Relaxed structures: Fm-3m BaO(100) on Fd-3m Ge(100)

1 cell of BaO(100) on 1 of Ge(100), with [01-1] along [011]; the film is strained by +2.6% and +2.6% in the plane and −1.4% along its normal. The learned potential PET-MAD placed the film on the substrate, for up to three pairs of terminations. DFT then relaxed up to 6 Å on each side of the interface, with the rest of the substrate held and the rest of the film rigid, and the same atoms of each slab alone.

The strained slab of Fm-3m BaO(100) alone (7 Ba and 7 O atoms), relaxed in r2SCAN+rVV10:
14
Lattice="4.0008 0 0 0 4.0008 0 0 0 30.24" pbc="T T F"
Ba 3.574 3.984 7.002
O 1.766 1.98 7.121
O 3.609 3.982 9.603
Ba 1.585 1.986 9.67
O 1.607 1.984 12.402
Ba 3.608 3.985 12.402
Ba 1.607 1.984 15.122
O 3.608 3.985 15.122
O 1.607 1.984 17.842
Ba 3.608 3.985 17.842
Ba 1.611 1.989 20.579
O 3.593 3.987 20.635
O 1.598 1.972 23.135
Ba 3.605 3.984 23.252
